Relaxed structures: R-3c NdAlO3(10-14) on I-42d CuInS2(110)

2 cells of NdAlO3(10-14) on 2 of CuInS2(110), with [20-2-1] along [1-10]; the film is strained by +4.4% and +3.8% in the plane and −2.0% along its normal. The learned potential PET-MAD placed the film on the substrate, for up to three pairs of terminations. DFT then relaxed up to 6 Å on each side of the interface, with the rest of the substrate held and the rest of the film rigid, and the same atoms of each slab alone.

The interface (28 Al, 24 Cu, 24 In, 28 Nd, 84 O and 48 S atoms), relaxed in r2SCAN+rVV10:
236
Lattice="4.4591 6.3681 0 -9.0945 6.3681 0 0 0 56" pbc="T T F"
S 1.046 3.769 7.436
S -1.272 10.137 7.436
S -1.075 0.843 7.559
S -3.393 7.211 7.559
Cu -0.854 2.984 8.236
In -5.427 5.997 8.168
In 1.35 5.997 8.168
Cu -3.172 9.352 8.236
Cu -4.719 3.312 9.418
Cu 2.058 3.312 9.418
S -2.435 3.916 9.505
S -4.753 10.284 9.505
In -9.027 6.399 9.585
In -2.251 6.399 9.585
S -6.765 7.344 9.725
S 0.012 7.344 9.725
S -5.639 4.064 11.41
S 1.138 4.064 11.41
In -1.183 3.179 11.519
Cu -5.688 6.367 11.519
Cu 1.089 6.367 11.519
In -3.501 9.547 11.519
S -3.504 7.072 11.644
S 3.273 7.072 11.644
S -6.908 7.072 13.356
S -0.131 7.072 13.356
Cu 0 0 13.469
In -4.547 3.184 13.469
In 2.229 3.184 13.469
Cu -2.318 6.368 13.469
S -2.231 4.072 13.582
S -4.549 10.441 13.582
S -1.072 0.888 15.3
S -3.39 7.256 15.3
Cu -1.159 3.184 15.412
In -5.706 6.368 15.412
In 1.071 6.368 15.412
Cu -3.477 9.552 15.412
S 1.028 3.888 15.525
S -1.29 10.256 15.525
S -2.36 3.888 17.243
S -4.678 10.256 17.243
In 0 0 17.356
Cu -4.547 3.184 17.356
Cu 2.23 3.184 17.356
In -2.318 6.368 17.356
S -6.778 7.256 17.469
S -0.001 7.257 17.469
S -5.619 4.072 19.187
S 1.157 4.073 19.187
In -1.159 3.184 19.299
Cu -5.706 6.368 19.299
Cu 1.071 6.368 19.299
In -3.477 9.552 19.299
S -3.519 7.072 19.412
S 3.257 7.072 19.412
S -6.908 7.072 21.13
S -0.131 7.072 21.13
Cu 0 0 21.243
In -4.547 3.184 21.243
In 2.23 3.184 21.243
Cu -2.318 6.368 21.243
S -2.231 4.072 21.356
S -4.549 10.441 21.356
S -1.072 0.888 23.074
S -3.39 7.256 23.074
Cu -1.159 3.184 23.186
In -5.706 6.368 23.186
In 1.071 6.368 23.186
Cu -3.477 9.552 23.186
S 1.028 3.888 23.299
S -1.29 10.256 23.299
S -4.77 10.284 24.943
S -2.311 3.862 25.029
Cu -0.003 9.457 25.05
In -2.326 6.338 25.132
In -0.012 0.024 25.151
S -6.804 7.317 25.223
Cu 2.116 3.267 25.268
S 0.009 7.184 25.276
S -5.599 4.152 26.738
In -3.408 9.611 26.873
In -1.161 3.135 27.126
Cu -5.767 6.439 27.081
Cu 1.035 6.334 27.196
S 3.214 7.045 27.194
S -3.553 7.13 27.186
S 1.185 3.999 27.259
Cu -1.972 6.24 28.55
In -6.374 8.988 28.84
In -0.332 9.671 28.871
S -4.461 10.539 28.898
S -2.415 4.074 29.041
S -6.988 6.666 29.013
S -0.051 7.254 28.97
Cu -0.189 0.181 29.196
O 3.149 7.258 30.717
O -1.295 10.348 30.656
O -5.74 8.748 30.935
O -0.987 5.444 31.13
Nd -1.141 3.249 31.721
Nd -5.676 6.432 31.697
Nd 0.967 6.563 31.691
Nd -3.624 9.769 31.713
Al -0.182 0.204 31.936
O 0.858 1.919 31.984
Al -4.719 3.342 31.998
O -3.668 5.074 31.977
Al -2.223 6.37 32.032
O -1.104 7.965 32.044
O -5.655 11.154 32.018
Al 2.246 3.23 32.082
O -3.207 2.5 32.727
O -7.739 5.686 32.682
O -3.682 7.577 32.723
O 0.936 4.374 32.852
O 3.357 7.097 33.406
O -1.229 10.3 33.372
O -6.098 8.918 33.528
O -1.6 5.797 33.605
Al -2.36 1.718 34.414
O -1.085 3.217 34.431
Al -6.912 4.909 34.409
Al -0.148 4.944 34.437
O -5.623 6.391 34.433
O 0.815 6.646 34.403
Al -4.694 8.118 34.426
O -3.74 9.833 34.362
Nd 0.941 1.77 34.486
Nd 3.267 4.906 34.472
Nd -3.602 4.951 34.486
Nd -1.263 8.078 34.481
O -3.613 2.729 35.507
O 1.25 4.114 35.549
O -8.159 5.911 35.498
O -3.3 7.31 35.53
O 2.966 7.311 35.923
O -1.589 10.488 35.913
O -1.09 5.49 36.005
O -5.646 8.679 35.983
Al -0.1 0.133 37.047
O 0.86 1.805 37.001
Al -4.647 3.317 37.047
Al 2.131 3.316 37.047
O -3.687 4.989 37.001
Al -2.417 6.5 37.047
Nd 0.975 6.498 37.043
Nd -3.572 9.682 37.043
Nd -1.259 3.317 37.053
Nd -5.806 6.502 37.053
O -1.147 8.012 37.092
O -5.694 11.196 37.092
O -3.309 2.607 38.22
O 0.974 4.241 38.215
O -7.856 5.791 38.22
O -3.573 7.425 38.215
O -1.496 5.599 38.461
O 3.224 7.146 38.462
O -6.043 8.783 38.461
O -1.323 10.33 38.462
Al -2.389 1.7 39.633
Nd 1.003 1.698 39.628
Al -6.937 4.884 39.633
Nd -3.545 4.882 39.628
Al -0.161 4.884 39.633
Nd 3.228 4.885 39.638
O 0.799 6.557 39.587
Al -4.708 8.069 39.633
Nd -1.32 8.069 39.638
O -3.748 9.741 39.587
O -1.12 3.212 39.678
O -5.667 6.396 39.678
O -3.546 2.625 40.8
O 1.177 4.175 40.805
O -8.093 5.809 40.8
O -3.37 7.359 40.805
O -1.296 5.53 41.047
O 2.99 7.167 41.047
O -5.843 8.714 41.047
O -1.557 10.351 41.047
O 0.826 1.757 42.172
Nd -1.292 3.269 42.224
Al 2.097 3.268 42.218
O -3.721 4.941 42.172
Nd 0.942 6.45 42.213
Nd -5.84 6.453 42.224
Al -2.45 6.452 42.218
Al 4.326 6.452 42.218
Nd -3.606 9.634 42.213
Al -0.222 9.636 42.218
O -1.181 7.964 42.263
O -5.728 11.148 42.263
O -3.321 2.463 43.359
O 0.84 4.222 43.35
O -7.868 5.648 43.359
O -3.707 7.406 43.35
O -1.52 5.655 43.711
O 3.276 7.096 43.716
O -6.068 8.839 43.711
O -1.271 10.28 43.716
Nd 0.96 1.682 44.857
O -1.193 3.189 44.903
Nd -3.587 4.867 44.857
Al -0.184 4.853 44.857
Nd 3.228 4.851 44.85
O -5.74 6.373 44.903
O 0.825 6.515 44.857
Al -4.731 8.037 44.857
Nd -1.32 8.035 44.85
Al 2.048 8.044 44.858
O -3.723 9.699 44.857
Al -2.499 11.228 44.858
O -3.66 2.614 45.884
O 1.144 4.026 45.881
O -8.207 5.798 45.884
O -3.404 7.21 45.881
O -1.252 5.513 46.481
O 3.02 7.247 46.481
O -5.8 8.698 46.481
O -1.527 10.431 46.481
O 0.875 1.721 47.447
Al 1.913 3.406 47.391
O -3.672 4.905 47.447
Al -2.634 6.59 47.391
Al -0.04 9.503 47.395
Al -4.587 12.687 47.395
O 3.287 4.779 47.471
O -1.26 7.963 47.471
Nd -1.271 3.225 47.553
Nd -5.818 6.409 47.553
Nd 0.89 6.458 47.557
Nd -3.658 9.642 47.557
O -3.261 2.315 48.453
O 0.71 4.271 48.454
O -7.809 5.499 48.453
O -3.837 7.455 48.454

The strained slab of R-3c NdAlO3(10-14) alone (28 Al, 28 Nd and 84 O atoms), relaxed in r2SCAN+rVV10:
140
Lattice="4.4591 6.3681 0 -9.0945 6.3681 0 0 0 30.72" pbc="T T F"
O -1.529 1.07 6.631
O -6.076 4.254 6.631
O -1.032 5.474 6.635
O -5.579 8.658 6.636
Nd -1.165 3.302 7.533
Nd -5.712 6.485 7.533
Nd 0.938 6.571 7.534
Nd -3.61 9.755 7.534
O 0.885 1.857 7.625
O -3.661 5.04 7.625
Al -0.283 0.264 7.663
Al -4.83 3.448 7.663
Al -2.227 6.354 7.669
O -1.125 8.01 7.651
Al -6.774 9.538 7.669
O -5.671 11.194 7.65
O -3.268 2.544 8.533
O 0.934 4.323 8.534
O -7.815 5.729 8.533
O -3.614 7.506 8.534
O -1.52 5.735 9.203
O 3.363 7.096 9.198
O -6.068 8.918 9.203
O -1.183 10.281 9.198
O 0.822 6.625 10.098
O -3.725 9.809 10.097
Al -2.366 1.728 10.161
Nd 0.984 1.738 10.181
O -1.077 3.213 10.154
Al -6.913 4.912 10.161
Nd -3.563 4.922 10.181
Al -0.124 4.914 10.162
Nd 3.292 4.884 10.173
O -5.624 6.397 10.155
Al -4.671 8.098 10.162
Nd -1.255 8.069 10.174
O -3.615 2.717 11.255
O 1.26 4.112 11.263
O -8.162 5.901 11.255
O -3.287 7.297 11.263
O -1.107 5.491 11.69
O 2.942 7.324 11.676
O -5.654 8.676 11.69
O -1.606 10.507 11.676
O 0.863 1.799 12.728
O -3.684 4.983 12.728
Al -0.097 0.127 12.774
Al -4.644 3.311 12.774
Nd -1.256 3.312 12.78
Al 2.134 3.31 12.774
Nd -5.803 6.495 12.78
Al -2.414 6.494 12.774
Nd 0.978 6.492 12.77
O -1.144 8.006 12.819
Nd -3.569 9.676 12.77
O -5.691 11.19 12.819
O -3.306 2.601 13.947
O 0.977 4.235 13.942
O -7.853 5.785 13.947
O -3.57 7.419 13.942
O -1.493 5.593 14.188
O 3.227 7.14 14.189
O -6.04 8.777 14.188
O -1.32 10.324 14.189
O 0.802 6.551 15.313
O -3.745 9.735 15.313
Al -2.387 1.694 15.36
Nd 1.006 1.692 15.355
O -1.117 3.206 15.405
Al -6.934 4.878 15.36
Nd -3.542 4.876 15.355
Al -0.158 4.878 15.36
Nd 3.231 4.879 15.365
O -5.664 6.39 15.405
Al -4.705 8.062 15.36
Nd -1.317 8.063 15.365
O -3.543 2.619 16.527
O 1.18 4.169 16.532
O -8.09 5.803 16.527
O -3.367 7.353 16.532
O -1.293 5.524 16.774
O 2.993 7.161 16.774
O -5.84 8.708 16.774
O -1.554 10.345 16.774
O 0.829 1.751 17.899
Al 2.1 3.262 17.945
O -3.718 4.935 17.899
Al -2.448 6.446 17.945
Nd 0.944 6.444 17.94
Al 4.329 6.446 17.945
Nd -3.603 9.628 17.94
Al -0.219 9.63 17.945
Nd -1.289 3.263 17.951
Nd -5.837 6.447 17.951
O -1.178 7.958 17.99
O -5.725 11.142 17.99
O -3.318 2.458 19.085
O 0.843 4.216 19.077
O -7.865 5.642 19.085
O -3.704 7.4 19.077
O -1.517 5.649 19.438
O 3.279 7.09 19.443
O -6.065 8.833 19.438
O -1.269 10.274 19.443
Nd 0.963 1.676 20.584
O -1.19 3.183 20.63
Al -0.181 4.846 20.584
Nd 3.231 4.845 20.577
Nd -3.585 4.861 20.584
O -5.737 6.367 20.63
O 0.827 6.509 20.584
Al -4.728 8.031 20.584
Nd -1.317 8.029 20.577
Al 2.051 8.038 20.584
O -3.72 9.693 20.584
Al -2.496 11.222 20.584
O -3.657 2.608 21.61
O 1.147 4.02 21.608
O -8.204 5.792 21.61
O -3.401 7.204 21.608
O -1.25 5.508 22.208
O 3.023 7.241 22.208
O -5.797 8.692 22.208
O -1.524 10.425 22.208
Al 1.916 3.4 23.118
Al -2.631 6.584 23.118
Al -0.037 9.497 23.122
Al -4.584 12.681 23.122
O 0.878 1.715 23.174
O 3.29 4.773 23.198
O -3.67 4.899 23.174
O -1.257 7.957 23.198
Nd -1.268 3.219 23.279
Nd -5.815 6.403 23.279
Nd 0.893 6.452 23.284
Nd -3.655 9.636 23.284
O -3.258 2.309 24.18
O 0.713 4.265 24.181
O -7.806 5.493 24.18
O -3.834 7.449 24.181
